Relaxed structures: Al3Au on amorphous SiO2

The learned potential PET-MAD made the oxide and the electrode by melting and quenching. DFT then relaxed the atoms toward forces of 0.1 eV/Å.

A periodic stack of oxide and electrode (Al55Au18O68Si34), relaxed in r2SCAN:
175
Lattice="10.5 0 0 0 10.5 0 0 0 25.2568" pbc="T T T"
Si 6.454 5.006 0.401
O 8.875 2.841 0.464
Si 3.731 6.064 0.473
O 2.901 4.671 0.68
O 5.306 9.803 0.761
Si 3.99 0.273 0.926
Si 0.221 7.229 0.936
O 9.101 7.295 0.944
O 7.898 9.903 0.877
O 0.582 5.655 1.019
O 5.225 5.83 0.989
O 2.721 9.824 1.222
O 0.845 2.969 1.256
O 3.139 7.202 1.419
Si 1.522 4.442 1.506
O 7.641 5.069 1.499
Si 9.843 2.48 1.704
O 9.7 0.891 2.122
O 4.08 1.385 2.111
Si 8.298 6.432 2.053
O 0.912 8.142 2.102
Si 2.508 8.501 2.118
Si 8.238 0.129 2.293
O 7.259 1.39 2.564
O 7.106 7.308 2.675
O 9.369 3.438 2.911
O 1.741 4.526 3.111
O 9.461 6.194 3.147
O 5.598 3.267 3.339
Si 4.398 2.116 3.532
O 3.253 8.805 3.507
O 7.975 9.6 3.538
Si 6.713 2.151 3.883
Si 7.213 8.208 4.012
O 3.039 2.585 4.282
O 5.456 1.223 4.471
Si 9.356 3.424 4.526
Si 1.823 3.665 4.482
O 5.696 8.262 4.579
O 7.976 2.559 4.843
Si 9.501 6.378 4.751
O 0.395 2.921 4.862
Si 4.065 8.412 4.869
O 8.28 7.452 5.035
O 0.505 6.801 5.216
O 9.155 4.86 5.258
O 3.274 7.053 5.35
O 2.14 4.736 5.654
Si 1.938 6.357 6.014
O 3.929 9.562 5.953
Al 4.681 10.165 7.39
Al 7.556 10.342 7.642
Al 3.358 1.943 7.775
Al 10.09 7.861 7.758
Al 7.992 6.539 8.074
Al 6.086 2.011 8.172
Al 2 4.203 8.385
Au 1.711 6.663 8.388
Au 9.928 10.25 8.455
Al 0.826 1.761 8.63
Au 6.164 8.451 8.676
Au 7.394 4.167 8.813
Al 5.554 6.002 8.759
Au 4.4 3.845 9.15
Al 3.62 8.161 9.073
Au 2.526 10.463 9.242
Al 8.545 1.836 9.278
Au 10.203 3.821 9.515
Al 8.442 8.504 9.962
Al 0.882 8.696 10.024
Al 10.171 6.293 10.062
Al 6.417 0.17 10.177
Al 4.16 1.58 10.334
Al 3.248 5.783 10.45
Al 7.509 5.847 11.026
Al 6.211 3.391 11.181
Al 5.456 7.542 11.169
Al 1.185 3.575 11.504
Al 3.75 9.699 11.528
Al 8.964 3.82 11.831
Au 7.976 1.44 11.916
Al 9.756 9.913 11.903
Au 2.051 1.184 12.027
Al 3.772 3.072 12.511
Al 0.57 7.276 12.527
Al 7.99 7.89 12.743
Al 5.584 0.895 12.816
Au 2.433 5.231 12.999
Al 10.322 1.764 13.124
Al 3.421 7.534 13.076
Al 5.272 5.274 13.256
Au 5.656 8.864 13.443
Al 1.776 9.647 13.551
Al 7.891 5.347 13.814
Al 0.035 4.595 13.937
Al 7.786 10.311 14.169
Au 9.973 8.908 14.321
Al 7.703 2.673 14.373
Au 4.971 2.595 14.6
Al 2.326 3.365 15.14
Au 2.76 0.816 15.334
Al 2.004 6.431 15.338
Al 3.886 8.92 15.385
Au 10.299 2.513 15.545
Al 9.662 6.672 15.486
Al 6.583 7.438 15.479
Al 0.454 0.112 16.163
Al 5.293 4.967 16.25
Al 6.1 0.317 16.308
Al 8.603 9.017 16.745
Al 8.048 4.801 16.761
Al 8.577 1.235 16.86
Au 6.598 2.783 16.853
Al 0.309 4.519 16.921
Al 4.013 2.399 17.233
Au 2.937 4.731 17.217
Al 0.837 8.287 17.282
Al 3.411 7.207 17.543
Al 3.053 10.269 17.637
Au 5.295 8.852 17.722
Al 9.332 6.686 18.145
Al 6.582 6.654 18.182
Al 1.316 6.059 18.75
O 7.159 0.36 19.361
O 9.284 1.756 19.81
O 6.161 6.393 19.819
Si 6.328 9.482 19.809
O 1.665 1.889 19.973
O 4.338 2.426 20.337
Si 7.797 1.387 20.423
Si 0.16 1.935 20.627
O 6.932 2.746 20.571
O 1.361 5.675 20.585
O 7.467 8.733 20.894
Si 2.93 2.058 21.021
O 5.528 10.012 21.225
Si 5.514 3.084 21.268
O 0.021 3.435 21.314
Si 6.185 6.008 21.345
O 5.289 4.655 21.495
O 0.216 0.702 21.652
Si 1.271 4.362 21.715
O 3.036 7.274 21.778
O 7.825 0.634 21.888
O 2.538 3.408 21.877
O 7.686 5.628 21.866
Si 1.548 6.756 21.897
O 3.115 0.824 22.026
O 0.533 7.965 22.118
Si 6.929 9.751 22.088
O 5.525 7.167 22.319
O 5.344 2.413 22.749
O 1.278 5.479 22.898
Si 4.107 7.579 22.966
Si 0.128 0.509 23.241
O 7.74 2.927 23.374
Si 8.289 5.784 23.353
O 8.916 7.254 23.418
O 3.833 9.123 23.401
Si 3.1 0.078 23.457
Si 10.171 8.217 23.498
O 9.652 9.752 23.559
O 6.78 9.374 23.672
O 10.234 1.982 23.783
O 9.423 4.671 23.795
O 1.529 10.486 23.827
Si 6.318 2.521 24.025
Si 9.129 3.108 24.155
O 3.757 6.59 24.2
O 7.037 5.754 24.358
O 3.75 0.918 24.697
O 0.64 7.831 24.738
O 6.542 1.161 24.794
Si 6.643 10.113 25.13
O 5.899 3.573 25.175

A periodic stack of oxide and electrode (Al55Au18O68Si34), relaxed in r2SCAN:
175
Lattice="10.5 0 0 0 10.5 0 0 0 27.1092" pbc="T T T"
O 2.423 7.486 0.2
Si 7.715 8.853 0.269
O 6.936 7.455 0.446
O 5.378 5.279 0.51
Si 3.65 8.411 0.716
Si 5.285 3.735 0.993
O 9.421 4.001 1.134
O 6.808 3.276 1.225
Si 0.354 4.779 1.189
O 1.644 3.805 1.325
Si 5.913 6.583 1.318
O 4.621 7.501 1.643
O 3.22 9.711 1.559
O 7.807 9.737 1.6
Si 8.238 3.254 1.969
O 8.643 1.721 2.113
O 4.248 3.652 2.233
O 2.518 1.618 2.363
Si 2.684 3.218 2.425
O 0.265 5.781 2.448
Si 8.565 0.211 2.641
O 6.723 6.105 2.631
Si 3.041 0.169 2.848
O 10.095 10.277 2.866
O 8 3.947 3.426
O 4.412 0.407 3.69
O 2.267 3.871 3.823
O 0.252 7.988 3.813
O 1.995 9.961 3.843
Si 7.529 5.435 3.868
Si 10.458 6.428 3.894
O 7.736 0.113 4.005
Si 0.451 9.556 4.032
O 8.883 6.221 4.281
O 5.385 7.842 4.545
O 0.997 5.824 4.978
Si 2.304 4.876 5.071
O 6.418 5.435 5.08
O 3.71 5.739 5.067
Si 4.517 0.768 5.284
Si 5.138 6.402 5.295
Si 7.393 0.405 5.549
O 10.47 9.966 5.502
O 6.03 1.301 5.593
O 3.369 1.789 5.676
Si 5.525 8.723 5.929
O 0.775 1.922 6.119
O 4.375 9.83 6.083
O 6.96 9.421 6.159
O 8.64 1.108 6.277
O 2.245 4.027 6.412
Si 10.235 0.732 6.506
Si 2.241 2.404 6.74
O 5.22 7.276 6.797
O 0.013 0.342 8.001
Al 5.092 6.978 8.701
Au 3.019 2.329 8.972
Au 7.701 6.675 9.003
Al 3.978 4.63 9.197
Al 9.035 4.56 9.337
Al 10.409 6.716 9.363
Al 1.241 4.262 9.516
Au 2.475 6.646 9.509
Al 5.167 0.929 9.556
Al 10.461 0.523 9.709
Al 6.672 8.917 9.825
Au 7.763 0.752 9.995
Au 9.267 8.806 9.963
Au 4.101 9.047 9.961
Al 6.225 5.197 10.399
Al 1.364 8.76 10.382
Al 2.616 0.493 10.649
Al 9.352 2.533 10.944
Al 4.094 2.946 11.316
Al 4.348 6.86 11.496
Al 6.594 2.263 11.579
Al 1.316 2.578 11.822
Al 0.005 5.29 11.775
Au 8.021 4.466 11.951
Au 2.596 4.93 12.096
Al 5.054 9.822 12.222
Al 9.842 7.906 12.31
Au 7.524 9.211 12.252
Au 1.243 9.95 12.839
Al 6.716 6.697 12.869
Al 1.921 7.375 12.912
Al 3.17 1.211 13.333
Al 9.381 10.318 13.775
Al 6.785 0.828 13.862
Al 6.575 3.596 13.9
Al 4.266 4.865 14.121
Al 9.144 5.417 14.067
Al 4.334 7.746 14.059
Al 0.676 2.004 14.363
Al 1.343 4.863 14.402
Au 8.496 7.87 14.599
Au 4.715 10.179 14.884
Al 0.553 7.549 15.211
Al 2.035 9.925 15.299
Al 4.426 2.3 15.436
Al 8.718 1.577 15.536
Au 8.165 3.993 15.853
Al 6.223 8.415 15.988
Al 3.887 6.529 16.297
Al 8.869 9.572 16.507
Al 5.767 4.509 16.624
Al 7.976 6.381 16.565
Au 1.964 1.815 16.672
Al 0.12 3.716 16.817
Al 6.54 0.542 16.89
Au 1.424 5.931 17.101
Al 3.737 0.11 17.363
Al 3.054 3.986 17.418
Al 1.642 8.603 17.678
Al 10.312 1.123 17.819
Au 5.103 2.438 18.045
Al 8.176 2.799 18.095
Au 5.817 6.796 18.113
Al 9.845 6.91 18.181
Al 7.201 8.88 18.623
Au 9.882 9.365 18.871
Al 7.699 5.259 19.112
Al 3.015 6.375 19.078
Al 4.205 8.654 19.069
Al 8.118 0.647 19.535
Al 4.962 4.707 19.548
Al 5.46 0.335 19.635
O 9.257 6.071 19.771
Al 6.55 2.819 20.375
O 1.128 2.02 20.928
Si 0.544 8.877 20.851
O 0.606 4.683 20.997
O 0.864 7.234 20.977
Si 10.256 6.056 21.068
O 1.866 9.899 21.193
Si 0.5 3.276 21.749
Si 1.785 0.858 21.893
O 9.446 2.971 22.004
O 10.154 8.943 22.252
O 6.918 2.785 22.391
O 9.285 6.101 22.36
O 3.087 1.664 22.51
O 8.62 0.495 22.664
O 6.787 7.15 22.743
Si 8.4 2.062 22.786
O 3.95 7.043 22.863
O 0.73 0.667 23.146
O 1.257 3.407 23.186
O 3.643 4.383 23.219
Si 9.937 10.193 23.211
Si 8.087 6.399 23.387
Si 2.798 2.996 23.453
Si 5.406 7.425 23.564
O 7.51 4.993 23.943
Si 6.982 3.505 23.968
Si 3.721 5.821 23.982
O 5.487 8.925 24.14
O 8.223 2.512 24.353
O 8.64 7.259 24.628
O 5.161 6.229 24.697
O 9.663 9.715 24.707
O 5.65 3.236 24.77
O 3.131 2.529 24.961
O 2.542 5.928 25.081
O 5.021 0.718 25.304
O 0.677 7.671 25.332
Si 9.681 8.248 25.376
Si 4.612 2.245 25.535
Si 5.465 9.695 25.562
Si 1.596 6.658 26.187
O 6.934 9.696 26.233
O 4.414 8.935 26.507
O 0.614 5.603 26.926
O 9.207 8.467 26.898
O 4.638 2.689 27.063

A periodic stack of oxide and electrode (Al55Au18O68Si34), relaxed in r2SCAN:
175
Lattice="10.5 0 0 0 10.5 0 0 0 27.9398" pbc="T T T"
O 5.207 1.704 0.034
O 8.323 8.779 0.622
Si 9.708 7.937 0.793
O 3.17 0.511 1.094
Si 6.838 9.212 1.063
O 0.173 9.041 1.427
Si 5.79 1.615 1.536
O 6.622 0.234 1.693
O 9.891 6.607 1.742
O 6.39 3.062 2.076
O 6.512 8.029 2.09
O 1.049 0.735 2.305
O 4.128 4.689 2.438
O 2.017 6.397 2.36
Si 2.66 1.024 2.587
O 4.476 1.907 2.607
Si 0.097 10.032 2.678
Si 0.478 5.988 2.796
O 0.448 4.368 2.916
Si 5.043 3.466 2.974
O 9.123 0.118 3.134
Si 3.381 5.981 3.144
O 2.238 2.466 3.334
O 4.473 7.153 3.32
Si 5.997 7.652 3.538
O 3.184 10.367 3.635
Si 0.863 3.143 3.913
O 0.643 9.226 3.972
O 9.98 2.336 4.202
O 0.1 6.521 4.277
O 6.918 6.543 4.312
O 6.166 9.004 4.419
Si 9.029 1.046 4.489
O 5.307 3.747 4.522
O 2.89 5.658 4.637
O 7.476 1.433 4.883
Si 3.474 10.351 5.228
O 4.606 1.047 5.355
O 1.381 3.635 5.385
Si 0.55 9.658 5.528
O 9.784 0.189 5.675
Si 6.152 1.287 5.885
Si 2.315 4.843 5.897
Si 7.246 6.419 5.919
Si 10.434 6.724 5.861
O 1.976 10.376 5.921
Si 5.851 9.031 6.022
O 4.212 9.085 5.984
Si 5.285 4.012 6.138
O 8.861 6.323 6.202
O 0.211 8.266 6.301
O 6.372 5.169 6.471
O 3.735 4.358 6.611
O 1.163 5.849 6.613
O 6.579 7.73 6.647
O 5.951 2.65 6.747
O 6.465 10.39 6.673
Al 0.107 1.132 8.733
Al 0.903 5.921 9.127
Au 2.159 8.1 9.356
Al 2.376 0.114 9.545
Al 1.513 3.416 9.506
Al 4.656 8.376 9.464
Al 5.414 0.276 9.629
Al 8.265 0.504 9.652
Al 10.233 8.98 9.76
Au 3.711 2.189 9.85
Al 8.991 6.486 10.06
Au 7.572 8.63 10.173
Au 9.593 2.911 10.363
Au 6.664 2.281 10.518
Al 3.312 6.115 10.524
Al 6.159 6.55 10.721
Al 5.006 4.164 10.911
Al 7.764 4.476 11.271
Al 0.072 0.682 11.446
Al 0.256 4.88 11.668
Al 2.188 8.799 11.796
Al 5.748 9.266 11.922
Al 2.543 3.137 12.023
Au 10.376 7.505 12.115
Al 4.74 1.234 12.185
Al 8.523 9.471 12.44
Al 8.204 1.748 12.507
Au 2.229 0.672 12.845
Au 4.059 7.38 12.814
Au 6.384 5.554 13.278
Al 3.91 4.929 13.712
Al 0.141 2.051 13.83
Au 8.93 4.052 13.76
Al 1.718 6.897 13.852
Al 0.438 9.372 13.949
Al 5.72 2.926 13.967
Au 1.427 4.337 14.017
Al 6.617 0.183 14.147
Al 8.861 6.662 14.083
Al 3.998 9.706 14.058
Al 6.165 7.804 14.466
Au 8.442 8.977 15.137
Al 8.116 2.193 15.351
Al 7.013 4.856 15.62
Au 2.243 0.091 15.878
Al 10.066 0.449 15.926
Al 4.712 1.043 15.953
Al 1.723 2.648 15.972
Al 10.313 4.898 15.98
Au 4.018 7.804 15.975
Au 4.23 3.611 16.083
Al 2.557 5.597 16.187
Al 1.263 8.074 16.164
Au 7.01 0.286 17.066
Al 9.076 7.147 17.223
Al 6.46 8.228 17.16
Al 6.41 2.942 17.374
Al 9.026 2.001 18.037
Al 3.094 1.607 18.2
Al 6.824 5.72 18.16
Al 2.912 9.172 18.161
Al 0.709 0.494 18.383
Au 9.267 4.732 18.389
Al 4.392 6.935 18.426
Al 0.875 3.256 18.542
Al 1.098 5.94 18.517
Al 8.758 9.573 18.55
Al 3.403 4.416 18.583
Au 0.47 8.374 18.62
Al 5.067 10.447 18.774
Al 5.041 2.645 19.679
Al 7.23 0.972 19.809
Al 7.501 3.574 19.814
O 8.158 9.935 20.391
Si 0.619 8.934 20.891
O 0.616 0.105 21.12
O 7.31 7.616 21.289
O 2.048 8.561 21.569
Si 8.284 8.883 21.653
O 9.835 8.45 21.832
O 4.735 8.128 21.922
O 5.612 5.603 22.001
O 3.067 6.175 21.966
O 1.35 2.376 22.24
Si 6.042 7.168 22.189
Si 3.182 7.76 22.316
Si 0.845 0.858 22.518
O 3.632 3.72 22.54
Si 4.179 5.229 22.683
O 7.738 9.489 23.069
Si 2.206 3.336 23.228
O 1.827 0.072 23.601
O 10.068 0.73 23.576
O 1.368 4.667 23.665
O 6.473 7.338 23.747
O 2.988 7.905 23.924
O 4.287 5.659 24.261
Si 7.194 8.648 24.361
O 2.542 2.565 24.602
Si 0.59 0.039 24.699
O 10.319 6.307 25.023
Si 3.502 6.857 25.051
Si 1.041 5.239 25.164
O 0.287 9.049 25.22
O 6.107 9.502 25.203
O 8.384 8.133 25.322
Si 9.912 7.751 25.672
O 2.268 6.109 25.79
O 0.771 1.111 25.914
Si 1.681 2.47 25.969
O 0.847 3.883 26.089
O 4.349 7.723 26.121
Si 5.033 9.174 26.379
O 3.935 10.373 26.539
O 2.757 2.255 27.146
O 10.128 7.515 27.248
Si 3.733 1.062 27.635
O 5.834 9.095 27.768
